Relaxed structures from a DFT study of the 180° domain wall on (010) in polar orthorhombic (Pca21) Zr0.821Ce0.179O2

They can include metastable forms and reference structures, such as a clean host or a free molecule. Learned potentials proposed many of the starting structures, and made any amorphous part.

The alloy with the wall at one place (Ce10O112Zr46), relaxed in r2SCAN+rVV10:
168
Lattice="5.169 5.3163 -0.0011 -5.169 5.3163 0.0009 -0.0065 -0.0005 35.8763" pbc="T T T"
O -1.317 1.389 0.198
O -3.918 6.601 0.187
O 1.279 6.576 0.221
O -1.315 6.737 0.256
Zr -0.034 2.85 1.135
Zr -2.604 5.121 1.115
Zr 2.622 5.145 1.133
Zr 0.046 8.177 1.125
O -0.815 4.571 2.08
O 1.898 8.675 2.137
O 1.698 3.553 2.204
O -0.738 9.858 2.218
O -3.28 5.999 2.831
O -0.51 7.245 2.84
O -0.572 1.98 2.908
O 2.167 6.067 2.895
Ce 0.199 5.39 3.836
Zr 0.088 0.187 3.901
Zr -2.464 2.533 3.89
Ce -2.428 7.842 3.852
O -1.185 3.82 4.949
O -3.738 4.107 4.874
O -1.093 9.267 4.975
O 1.462 4.07 5.099
O -1.159 1.243 5.285
O -3.801 6.693 5.331
O 1.471 6.8 5.299
O -1.172 6.572 5.355
Zr 0.129 2.793 6.319
Zr -2.508 5.162 6.286
Zr 2.801 5.176 6.329
Zr 0.165 8.158 6.31
O -0.75 4.521 7.273
O -0.582 9.952 7.341
O -3.239 3.429 7.355
O 1.86 3.509 7.49
O 2.135 6.163 7.938
O -3.171 6.09 7.995
O -0.629 7.315 7.975
O -0.545 1.969 8.055
Ce 0.25 5.391 8.931
Zr -2.357 2.55 9.007
Zr -4.98 5.492 9.062
Zr -2.421 7.821 9.065
O -3.633 4.15 10.046
O -1.115 9.266 10.021
O -1.118 3.814 10.148
O 1.523 4.047 10.143
O -1.146 6.537 10.419
O 1.608 6.734 10.358
O -3.689 6.764 10.424
O -1.053 1.202 10.459
Zr -2.356 5.171 11.447
Zr 0.172 2.793 11.474
Zr 2.785 5.17 11.45
Ce 0.246 8.095 11.484
O 1.957 3.422 12.447
O -3.024 3.43 12.508
O -0.544 4.615 12.497
O -0.705 9.871 12.631
O -3.245 6.001 13.111
O 1.99 6.081 13.124
O -0.546 1.935 13.177
O -0.537 7.154 13.256
Zr -2.377 2.511 14.199
Zr 0.199 5.442 14.225
Zr -4.961 5.483 14.227
Ce -2.394 7.852 14.198
O -1.107 3.891 15.235
O -3.649 4.085 15.208
O 1.424 4.094 15.28
O -0.995 9.233 15.322
O -1.063 1.302 15.527
O 1.476 6.793 15.521
O -1.06 6.49 15.685
O -3.723 6.659 15.707
Zr 0.163 2.829 16.612
Zr -2.408 5.129 16.616
Zr 0.243 8.102 16.628
Ce 2.85 5.224 16.726
O -3.041 3.276 17.575
O 1.995 3.294 17.665
O -0.531 4.569 17.65
O -0.354 9.848 17.686
O -0.643 1.839 18.274
O -3.092 5.965 18.394
O -0.568 7.256 18.354
O 1.934 6.034 18.484
Zr 0.08 5.504 19.349
Zr -2.452 7.769 19.346
Zr -4.997 5.493 19.385
Zr 2.712 7.799 19.368
O -3.765 3.913 20.255
O 1.388 3.923 20.311
O -1.192 4.033 20.302
O -1.197 9.357 20.302
O -1.165 1.278 20.738
O -1.173 6.589 20.746
O -3.747 6.714 20.729
O 1.405 6.72 20.785
Zr 2.641 5.134 21.643
Zr 0.096 2.858 21.669
Zr -2.46 5.126 21.675
Zr 0.086 8.152 21.656
O -4.32 4.608 22.551
O -1.792 3.375 22.687
O 0.738 4.656 22.651
O -1.749 8.766 22.745
O 0.794 2.025 23.376
O -1.861 6.04 23.405
O 3.163 6.073 23.381
O 0.68 7.341 23.439
Ce -0.019 0.122 24.337
Zr 0.024 5.515 24.374
Zr -2.543 7.81 24.427
Zr 2.585 7.828 24.377
O 1.297 3.928 25.388
O -1.262 4.109 25.369
O 1.348 9.154 25.425
O 3.836 4.024 25.485
O -1.327 1.455 25.79
O 1.287 6.534 25.781
O -3.813 6.607 25.815
O -1.252 6.759 25.77
Zr -0.02 2.855 26.725
Zr -2.525 5.137 26.763
Zr 2.54 5.162 26.767
Zr 0.064 8.119 26.793
O -1.765 3.404 27.808
O -4.218 4.493 27.784
O 0.881 4.476 27.905
O -1.551 8.953 27.93
O 0.632 1.851 28.359
O -1.775 6.058 28.412
O 3.101 6.139 28.471
O 0.685 7.238 28.512
Ce 2.447 2.578 29.446
Ce 4.976 5.369 29.418
Zr 2.514 7.865 29.529
Zr -0.043 5.494 29.558
O -1.366 4.056 30.481
O 1.144 3.966 30.636
O 1.172 9.099 30.614
O 3.734 4.104 30.736
O 1.129 1.331 30.905
O 1.197 6.531 30.943
O -1.318 6.732 30.901
O 3.709 6.781 30.955
Zr -0.11 2.823 31.933
Ce -2.725 5.208 32.013
Zr 2.445 5.175 32.006
Zr -0.123 8.092 31.983
O -1.922 3.296 32.983
O 3.146 3.297 32.982
O 0.586 4.601 32.994
O 0.486 9.857 32.996
O 0.696 1.877 33.621
O 3.216 5.99 33.724
O 0.679 7.243 33.692
O -1.875 6.026 33.821
Zr -0.058 0.197 34.687
Zr -0.025 5.493 34.72
Zr -2.63 7.808 34.72
Zr 2.543 7.778 34.684
O -1.308 3.918 35.604
O -3.89 4.046 35.618
O 1.285 4.026 35.647
O -1.299 9.267 35.668

The alloy with the wall at one place (Ce10O112Zr46), relaxed in r2SCAN+rVV10:
168
Lattice="5.169 5.3163 0.0002 -5.169 5.3163 -0.0003 0.0023 0 35.8771" pbc="T T T"
O 1.205 6.61 0.22
O -1.372 6.713 0.235
O 1.217 1.258 0.26
O -1.371 1.411 0.273
Zr 2.51 5.134 1.14
Zr -0.038 2.859 1.16
Zr -2.604 5.133 1.166
Zr -0.061 8.155 1.155
O 4.357 4.607 2.066
O -0.697 4.662 2.133
O 1.844 3.374 2.167
O 1.78 8.781 2.259
O -0.746 2.037 2.88
O 1.899 6.046 2.884
O -3.111 6.083 2.891
O -0.636 7.345 2.934
Ce 0.07 0.134 3.827
Zr 0.013 5.505 3.867
Zr 2.589 7.794 3.897
Zr -2.547 7.85 3.896
O 1.306 4.114 4.845
O -1.264 3.908 4.852
O -3.796 4.022 4.99
O -1.297 9.173 4.969
O 1.349 1.491 5.273
O -1.249 6.539 5.261
O 3.859 6.585 5.321
O 1.313 6.728 5.273
Zr -0.025 2.846 6.239
Zr -2.491 5.137 6.264
Zr 2.564 5.152 6.252
Zr 0.067 8.117 6.273
O 1.632 3.538 7.3
O -0.789 4.57 7.312
O 4.186 4.351 7.402
O 1.766 8.795 7.427
O -0.743 1.934 7.927
O -3.207 6.147 7.859
O -0.493 7.13 7.929
O 1.975 6.049 8.016
Ce -2.369 7.947 8.905
Ce -5.013 5.431 8.971
Zr 0.176 5.415 8.991
Zr 2.681 7.803 9.065
O -1.083 3.844 10.015
O -3.703 3.985 10.094
O 1.434 4.166 10.15
O -1.13 9.21 10.217
O -1.027 6.551 10.342
O 1.459 6.73 10.447
O -3.743 6.772 10.414
O -1.186 1.28 10.494
Zr 0.169 2.797 11.437
Ce -2.359 5.213 11.525
Zr 2.738 5.166 11.489
Zr 0.172 8.105 11.473
O 2.063 3.301 12.454
O -0.44 4.527 12.499
O 1.964 8.611 12.524
O -0.531 9.92 12.487
O -0.675 7.163 13.109
O -0.611 1.939 13.19
O 1.995 5.991 13.212
O -3.229 6.02 13.338
Zr 0.071 0.19 14.182
Zr 0.117 5.491 14.214
Zr -2.496 7.812 14.209
Zr 2.689 7.766 14.194
O 1.359 3.945 15.137
O -1.214 9.35 15.102
O -3.8 3.919 15.15
O -1.224 4.03 15.153
O -1.206 1.263 15.589
O 1.378 1.423 15.646
O -1.186 6.581 15.568
O 1.389 6.688 15.565
Zr 0.024 2.835 16.508
Zr -2.563 5.129 16.483
Zr 2.681 5.119 16.51
Zr 0.097 8.177 16.508
O -4.404 4.626 17.528
O -1.683 8.743 17.469
O -1.788 3.439 17.596
O 0.954 4.422 17.575
O -1.978 6.06 18.194
O 0.761 7.291 18.216
O 0.475 1.909 18.277
O 3.214 5.992 18.292
Ce 2.447 2.582 19.194
Ce -0.08 5.444 19.249
Zr -0.071 0.136 19.252
Zr 2.557 7.797 19.287
O 1.208 9.195 20.258
O 1.192 3.882 20.425
O -1.431 4.014 20.382
O 3.836 4.155 20.351
O 1.161 1.194 20.677
O -1.355 1.44 20.659
O 1.284 6.604 20.711
O -1.361 6.714 20.739
Zr -0.109 2.781 21.717
Zr -2.726 5.152 21.659
Zr 2.567 5.183 21.702
Zr -0.069 8.161 21.669
O 3.311 3.415 22.737
O 0.83 4.511 22.71
O 0.656 9.932 22.688
O -1.79 3.521 22.858
O -2.125 6.135 23.323
O 0.72 7.297 23.334
O 0.587 1.97 23.444
O 3.277 6.113 23.359
Ce -0.218 5.396 24.305
Zr -0.098 0.162 24.428
Zr 2.415 2.56 24.379
Zr 2.484 7.805 24.436
O 3.704 4.157 25.387
O 1.197 9.264 25.364
O 1.17 3.814 25.549
O -1.462 4.02 25.556
O -1.546 6.732 25.719
O 1.21 6.525 25.772
O 3.741 6.745 25.813
O 1.107 1.205 25.851
Zr -0.153 2.793 26.843
Zr -2.741 5.149 26.818
Zr 2.437 5.182 26.82
Ce -0.142 8.08 26.852
O 3.186 3.477 27.814
O -1.978 3.376 27.895
O 0.654 4.543 27.939
O -4.449 4.615 27.952
O -1.819 6.071 28.422
O 0.496 1.876 28.551
O 3.18 6.011 28.566
O 0.677 7.204 28.629
Ce 2.392 2.52 29.561
Zr -0.144 5.458 29.594
Zr 4.999 5.458 29.597
Zr 2.469 7.831 29.572
O -1.473 4.101 30.602
O 3.794 4.075 30.628
O 1.165 9.191 30.633
O 1.038 3.903 30.681
O -1.418 1.485 30.916
O 1.104 6.595 30.947
O 1.1 1.172 31.023
O -1.421 6.661 31.053
Zr -0.197 2.793 32.023
Zr -2.726 5.127 31.99
Zr -0.12 8.132 31.968
Ce 2.383 5.217 32.091
O -2.064 3.295 32.971
O -1.972 8.594 33.016
O 0.568 9.888 33.029
O 0.405 4.539 33.053
O 0.616 1.937 33.731
O 0.686 7.17 33.656
O -2.025 5.966 33.775
O 3.281 6.041 33.85
Zr -0.044 0.173 34.742
Zr -0.118 5.511 34.733
Zr -2.674 7.771 34.715
Zr 2.507 7.8 34.749
O -1.349 9.231 35.636
O -1.353 3.928 35.68
O 1.23 4.055 35.651
O 1.247 9.339 35.701

The alloy with the wall at one place (Ce10O112Zr46), relaxed in r2SCAN+rVV10:
168
Lattice="5.169 5.3163 0 -5.169 5.3163 0 0.0039 -0.0003 35.8771" pbc="T T T"
O 1.172 6.607 0.218
O -1.405 6.711 0.233
O 1.185 1.255 0.258
O 3.766 6.725 0.271
Zr 2.476 5.131 1.137
Zr -0.07 2.855 1.157
Zr -2.638 5.13 1.163
Zr -0.095 8.153 1.151
O 4.327 4.609 2.057
O -0.727 4.662 2.124
O 1.817 3.366 2.157
O 1.746 8.777 2.254
O -0.78 2.036 2.879
O 1.862 6.043 2.881
O -3.142 6.076 2.892
O -0.672 7.346 2.932
Ce 0.03 0.129 3.825
Zr -0.035 5.508 3.861
Zr -2.59 7.846 3.895
Zr 2.547 7.789 3.892
O -1.313 3.914 4.833
O 1.256 4.107 4.816
O -3.841 4.011 4.988
O -1.341 9.176 4.956
O 1.305 1.47 5.273
O -1.291 6.551 5.266
O 3.814 6.589 5.319
O 1.269 6.72 5.272
Zr -0.067 2.851 6.217
Zr 2.51 5.149 6.238
Zr -2.528 5.133 6.261
Zr 0.023 8.115 6.266
O 1.657 3.465 7.215
O -0.765 4.6 7.261
O 4.169 4.373 7.371
O 1.751 8.78 7.411
O -0.785 1.966 7.927
O -3.21 6.113 7.887
O 1.931 6.002 8.03
O -0.522 7.162 7.963
Ce 0.079 0.145 8.943
Ce -2.432 7.974 8.901
Zr 0.061 5.436 9.024
Zr 2.598 7.771 9.065
O -1.231 3.992 9.963
O 1.315 4.023 10.084
O 1.331 9.14 10.12
O 3.94 4.095 10.2
O 1.313 1.454 10.376
O -1.151 6.615 10.389
O 1.35 6.65 10.446
O -1.283 1.352 10.492
Zr 0.057 2.846 11.401
Ce -2.58 5.215 11.505
Zr 2.62 5.179 11.466
Zr 0.035 8.089 11.468
O -1.873 8.616 12.444
O -1.738 3.319 12.515
O 0.758 4.591 12.476
O 0.657 9.829 12.515
O 0.847 1.859 13.081
O 3.351 5.994 13.195
O 0.824 7.227 13.163
O -1.721 6.042 13.275
Zr 0.038 0.186 14.166
Zr 0.092 5.475 14.195
Zr -2.521 7.818 14.183
Zr 2.637 7.778 14.159
O 3.945 4.085 15.128
O 1.371 9.203 15.146
O 1.352 3.884 15.161
O -1.22 4.082 15.198
O -1.244 1.434 15.544
O -3.833 6.556 15.532
O 1.361 6.517 15.552
O -1.224 6.768 15.578
Zr 0.026 2.83 16.514
Zr -2.554 5.142 16.495
Zr 2.684 5.139 16.523
Zr 0.098 8.159 16.509
O 1.049 4.37 17.631
O -4.3 4.585 17.565
O -1.573 8.825 17.554
O -1.679 3.488 17.66
O -1.9 6.122 18.144
O 0.567 1.844 18.207
O 0.83 7.249 18.173
O 3.284 6.05 18.252
Zr -0.063 0.115 19.231
Ce 2.454 2.603 19.186
Ce -0.081 5.431 19.242
Zr 2.561 7.812 19.287
O 1.195 9.177 20.266
O 1.177 3.87 20.435
O -1.443 4.034 20.4
O 3.826 4.176 20.363
O -1.358 1.458 20.645
O -4.015 6.497 20.654
O 1.281 6.59 20.695
O -1.365 6.727 20.723
Zr -0.12 2.78 21.723
Zr -2.739 5.162 21.662
Zr 2.558 5.191 21.706
Zr -0.08 8.158 21.673
O 3.315 3.421 22.744
O 0.84 4.502 22.727
O 0.658 9.93 22.695
O -1.786 3.529 22.871
O -2.118 6.148 23.313
O 0.725 7.288 23.324
O 0.591 1.96 23.437
O 3.283 6.123 23.351
Ce -0.23 5.392 24.305
Zr -0.108 0.159 24.429
Zr 2.407 2.565 24.377
Zr 2.474 7.807 24.437
O 3.689 4.16 25.39
O 1.182 9.26 25.366
O 1.156 3.81 25.551
O -1.476 4.022 25.561
O -1.561 6.733 25.716
O 1.196 6.523 25.77
O 3.727 6.746 25.812
O 1.093 1.202 25.851
Zr -0.168 2.791 26.845
Zr -2.757 5.148 26.82
Zr 2.421 5.181 26.822
Ce -0.158 8.078 26.854
O 3.17 3.476 27.815
O -1.993 3.375 27.897
O 0.638 4.54 27.941
O -4.465 4.612 27.954
O -1.836 6.072 28.42
O 0.478 1.872 28.551
O 3.162 6.01 28.565
O 0.66 7.2 28.628
Ce 2.371 2.519 29.561
Zr -0.165 5.455 29.594
Zr 4.978 5.455 29.597
Zr 2.448 7.83 29.572
O -1.496 4.099 30.601
O 3.771 4.073 30.627
O 1.141 9.189 30.632
O 1.014 3.901 30.68
O 1.081 6.593 30.947
O 3.728 6.799 30.916
O 1.077 1.17 31.023
O -1.445 6.659 31.052
Zr -0.223 2.792 32.022
Zr -2.752 5.124 31.989
Zr -0.145 8.13 31.967
Ce 2.358 5.213 32.09
O -2.093 3.291 32.969
O 3.167 3.273 33.014
O 0.376 4.538 33.05
O 0.538 9.886 33.027
O 0.584 1.935 33.73
O 0.654 7.17 33.656
O -2.056 5.962 33.773
O 3.249 6.037 33.85
Zr -0.075 0.17 34.74
Zr -0.149 5.508 34.732
Zr -2.705 7.768 34.713
Zr 2.476 7.798 34.746
O 3.789 3.911 35.631
O 1.2 4.052 35.647
O -1.383 3.926 35.676
O 1.216 9.336 35.698

The alloy with the wall at one place (Ce10O112Zr46), relaxed in r2SCAN+rVV10:
168
Lattice="5.169 5.3163 0 -5.169 5.3163 0 0.0039 -0.0003 35.8771" pbc="T T T"
O 1.255 6.611 0.216
O -1.322 6.712 0.231
O -1.321 1.412 0.27
O -3.902 6.576 0.255
Zr 2.555 5.136 1.136
Zr 0.008 2.858 1.156
Zr -2.559 5.134 1.163
Zr -0.014 8.154 1.152
O 4.401 4.609 2.057
O -0.656 4.663 2.128
O 1.886 3.374 2.161
O -3.347 3.463 2.252
O -0.712 2.041 2.876
O 1.934 6.044 2.88
O -3.077 6.081 2.888
O -0.601 7.349 2.93
Ce 0.096 0.137 3.822
Zr 0.038 5.507 3.864
Zr 2.615 7.794 3.892
Zr -2.52 7.85 3.892
O -1.244 3.909 4.847
O 1.327 4.114 4.838
O -3.775 4.022 4.985
O -1.276 9.175 4.964
O 1.368 1.492 5.267
O -1.23 6.539 5.255
O 3.878 6.584 5.314
O 1.332 6.731 5.268
Zr -0.012 2.844 6.234
Zr 2.577 5.155 6.247
Zr -2.479 5.141 6.259
Zr 0.081 8.117 6.268
O 1.64 3.539 7.291
O -0.781 4.568 7.307
O 4.19 4.349 7.398
O 1.77 8.8 7.426
O -0.745 1.935 7.918
O -3.207 6.147 7.85
O -0.493 7.132 7.92
O 1.973 6.049 8.008
Ce -2.371 7.95 8.898
Ce -5.017 5.431 8.965
Zr 0.173 5.415 8.983
Zr 2.675 7.805 9.061
O -1.094 3.838 10.012
O -3.714 3.99 10.101
O 1.424 4.171 10.144
O -1.139 9.207 10.226
O -1.04 6.545 10.324
O 1.416 1.465 10.4
O 1.444 6.741 10.439
O -1.199 1.265 10.478
Zr 0.144 2.785 11.435
Ce -2.375 5.224 11.52
Zr 2.709 5.17 11.492
Zr 0.145 8.095 11.474
O 1.988 3.328 12.47
O -0.499 4.503 12.508
O -0.638 9.872 12.545
O 1.88 8.648 12.562
O -0.696 1.908 13.146
O -0.761 7.132 13.069
O 1.914 6.012 13.18
O -3.328 6.064 13.268
Zr 0.049 0.176 14.181
Zr 0.088 5.473 14.207
Zr -2.524 7.813 14.193
Zr 2.673 7.776 14.179
O -1.239 3.885 15.118
O -3.83 4.09 15.181
O 1.36 4.072 15.167
O -1.232 9.197 15.204
O -1.216 6.546 15.534
O 1.367 1.463 15.608
O 3.956 6.543 15.577
O 1.373 6.724 15.558
Zr 0.023 2.831 16.523
Zr -2.552 5.138 16.514
Zr 2.68 5.137 16.53
Zr 0.114 8.16 16.521
O -3.249 3.357 17.543
O -0.792 4.558 17.477
O 1.711 3.554 17.606
O -0.731 9.844 17.626
O -3.283 5.973 18.235
O -0.545 7.213 18.189
O -0.576 1.987 18.306
O 2.147 6.079 18.266
Ce 0.196 5.363 19.224
Ce -2.437 7.826 19.242
Zr 0.054 0.209 19.297
Zr 2.676 7.837 19.297
O -3.82 3.934 20.254
O 1.396 3.875 20.413
O -1.263 3.969 20.356
O 4.001 4.122 20.36
O -1.203 1.31 20.686
O -3.839 6.623 20.738
O 1.447 6.731 20.706
O -1.184 6.599 20.769
Zr -2.569 5.142 21.649
Zr 0.049 2.779 21.699
Zr 2.717 5.157 21.716
Zr 0.087 8.17 21.675
O 0.901 4.548 22.652
O -4.413 4.63 22.676
O -1.764 8.708 22.726
O -1.703 3.497 22.827
O -2.043 6.111 23.352
O 3.363 6.088 23.391
O 0.817 7.308 23.358
O 0.671 1.999 23.472
Ce -0.1 5.397 24.305
Zr 0.02 0.166 24.43
Zr 2.602 7.802 24.437
Zr -2.638 7.86 24.394
O 3.823 4.147 25.381
O 1.313 9.271 25.361
O 1.286 3.822 25.54
O -1.347 4.012 25.546
O -1.425 6.72 25.728
O -1.312 1.42 25.823
O 1.325 6.528 25.776
O -3.942 6.53 25.857
Zr -0.043 2.796 26.84
Zr -2.63 5.142 26.817
Zr 2.549 5.179 26.815
Ce -0.03 8.085 26.85
O 3.283 3.469 27.806
O -1.884 3.37 27.886
O 0.749 4.545 27.932
O -4.351 4.621 27.948
O -1.732 6.065 28.428
O 0.581 1.879 28.553
O 3.266 6.006 28.569
O 0.763 7.206 28.633
Zr -0.082 0.141 29.595
Zr -0.056 5.457 29.592
Ce -2.688 7.837 29.558
Zr 2.557 7.831 29.57
O -1.391 4.099 30.597
O 3.876 4.073 30.623
O 1.246 9.191 30.629
O 1.12 3.903 30.675
O -1.336 1.483 30.915
O 1.187 6.596 30.947
O -3.986 6.49 31.02
O -1.339 6.658 31.052
Zr -0.122 2.796 32.017
Zr -2.65 5.125 31.985
Zr -0.044 8.133 31.964
Ce 2.46 5.213 32.087
O -1.998 3.291 32.965
O 0.471 4.544 33.045
O -1.907 8.589 33.01
O 0.632 9.891 33.023
O 0.673 1.938 33.728
O 0.743 7.174 33.656
O -1.966 5.965 33.771
O 3.335 6.038 33.852
Zr 0.012 0.172 34.737
Zr -0.063 5.511 34.728
Zr -2.619 7.771 34.71
Zr 2.562 7.803 34.743
O 1.282 4.055 35.646
O -1.297 9.231 35.631
O -1.3 3.93 35.674
O -3.87 4.022 35.696

The alloy with the wall at one place (Ce10O112Zr46), relaxed in r2SCAN+rVV10:
168
Lattice="5.169 5.3163 0 -5.169 5.3163 0 0.0039 -0.0003 35.8771" pbc="T T T"
O 1.294 6.611 0.218
O -1.283 6.711 0.233
O -1.282 1.411 0.272
O -3.863 6.576 0.257
Zr 2.592 5.136 1.139
Zr 0.045 2.857 1.16
Zr -2.521 5.134 1.166
Zr 0.024 8.152 1.155
O 4.44 4.61 2.057
O -0.62 4.662 2.13
O 1.924 3.372 2.161
O -3.309 3.46 2.251
O -0.678 2.041 2.879
O 1.968 6.041 2.883
O -3.044 6.077 2.892
O -0.567 7.349 2.933
Ce 0.124 0.135 3.827
Zr 0.067 5.506 3.868
Zr -2.492 7.848 3.896
Zr 2.643 7.792 3.896
O -1.218 3.907 4.85
O 1.353 4.112 4.837
O -3.749 4.019 4.986
O -1.251 9.174 4.964
O 1.394 1.49 5.269
O -1.204 6.537 5.257
O 3.903 6.582 5.317
O 1.357 6.729 5.27
Zr 0.012 2.84 6.238
Zr 2.601 5.154 6.249
Zr -2.454 5.14 6.262
Zr 0.105 8.113 6.271
O 1.672 3.529 7.284
O -0.753 4.568 7.307
O -3.373 3.478 7.426
O 4.218 4.352 7.396
O -0.725 1.936 7.922
O -3.186 6.139 7.857
O -0.476 7.134 7.924
O 1.991 6.042 8.011
Ce -2.359 7.946 8.902
Ce -5.004 5.429 8.968
Zr 0.185 5.415 8.989
Zr 2.688 7.802 9.065
O -1.086 3.835 10.015
O -3.705 3.987 10.104
O 1.432 4.168 10.147
O -1.131 9.204 10.23
O -1.031 6.541 10.326
O 1.424 1.465 10.402
O 1.453 6.74 10.441
O -1.191 1.26 10.479
Zr 0.147 2.781 11.439
Ce -2.371 5.223 11.524
Zr 2.713 5.17 11.496
Zr 0.148 8.09 11.479
O 1.981 3.332 12.476
O -0.505 4.493 12.515
O 1.874 8.651 12.569
O -0.647 9.863 12.554
O -0.708 1.902 13.143
O -0.771 7.124 13.064
O 1.904 6.011 13.178
O -3.341 6.067 13.261
Zr 0.042 0.175 14.183
Zr 0.084 5.466 14.209
Zr -2.53 7.811 14.194
Zr 2.668 7.774 14.182
O -1.246 3.875 15.13
O -3.839 4.096 15.192
O 1.355 4.078 15.184
O -1.24 9.188 15.216
O -1.228 6.528 15.523
O 1.356 1.474 15.6
O 3.943 6.529 15.575
O 1.359 6.734 15.555
Zr 0.004 2.824 16.539
Zr -2.569 5.146 16.521
Zr 2.661 5.139 16.542
Zr 0.093 8.154 16.523
O -0.865 4.512 17.52
O 1.843 8.702 17.581
O 1.642 3.592 17.652
O 4.37 4.494 17.67
O -0.613 7.171 18.146
O -3.333 6.016 18.206
O 2.101 6.105 18.246
O -0.62 1.944 18.281
Ce 0.183 5.374 19.223
Ce -2.444 7.846 19.246
Zr 0.068 0.176 19.3
Zr 2.688 7.854 19.284
O -1.203 3.81 20.346
O -3.758 4.112 20.272
O -1.115 9.256 20.385
O 1.442 4.069 20.502
O -1.183 1.234 20.681
O -1.192 6.572 20.735
O -3.824 6.696 20.732
O 1.449 6.797 20.685
Zr 0.098 2.788 21.72
Zr -2.537 5.162 21.675
Zr 2.772 5.174 21.729
Zr 0.144 8.153 21.716
O -0.744 4.566 22.625
O -3.228 3.41 22.716
O -0.59 9.971 22.72
O 1.83 3.51 22.887
O -3.228 6.073 23.404
O 2.09 6.153 23.356
O -0.668 7.338 23.388
O -0.591 2.005 23.48
Ce 0.179 5.372 24.329
Zr 2.703 7.853 24.432
Zr 0.083 0.186 24.467
Zr -2.522 7.77 24.459
O -3.773 4 25.369
O 3.905 4.088 25.366
O -1.232 3.952 25.498
O 1.406 3.852 25.578
O -1.276 6.531 25.778
O 1.475 6.671 25.789
O -1.18 1.27 25.871
O -3.803 6.673 25.87
Zr 0.045 2.802 26.847
Zr -2.517 5.114 26.803
Zr 2.652 5.173 26.831
Ce 0.04 8.091 26.852
O 3.327 3.452 27.797
O -1.85 3.35 27.855
O 0.773 4.58 27.911
O -4.319 4.661 27.921
O -1.717 6.039 28.479
O 0.598 1.911 28.591
O 3.292 5.99 28.608
O 0.792 7.234 28.654
Zr -0.02 0.141 29.6
Zr -0.002 5.462 29.601
Ce -2.628 7.825 29.573
Zr 2.614 7.827 29.578
O -1.332 4.088 30.593
O 3.936 4.066 30.623
O 1.306 9.2 30.625
O 1.179 3.91 30.672
O -1.278 1.478 30.928
O -3.926 6.494 31.032
O 1.249 6.607 30.951
O -1.277 6.651 31.069
Zr -0.067 2.797 32.018
Zr -2.593 5.121 31.99
Zr 0.012 8.137 31.968
Ce 2.517 5.212 32.087
O -1.951 3.289 32.966
O 0.515 4.55 33.042
O -1.861 8.587 33.01
O 0.679 9.894 33.023
O 0.714 1.94 33.733
O 0.783 7.178 33.662
O -1.926 5.963 33.777
O 3.375 6.035 33.858
Zr 0.054 0.172 34.74
Zr -0.02 5.51 34.73
Zr -2.576 7.772 34.713
Zr 2.603 7.802 34.747
O 1.322 4.055 35.648
O -1.256 9.23 35.632
O -1.26 3.93 35.676
O -3.83 4.022 35.698
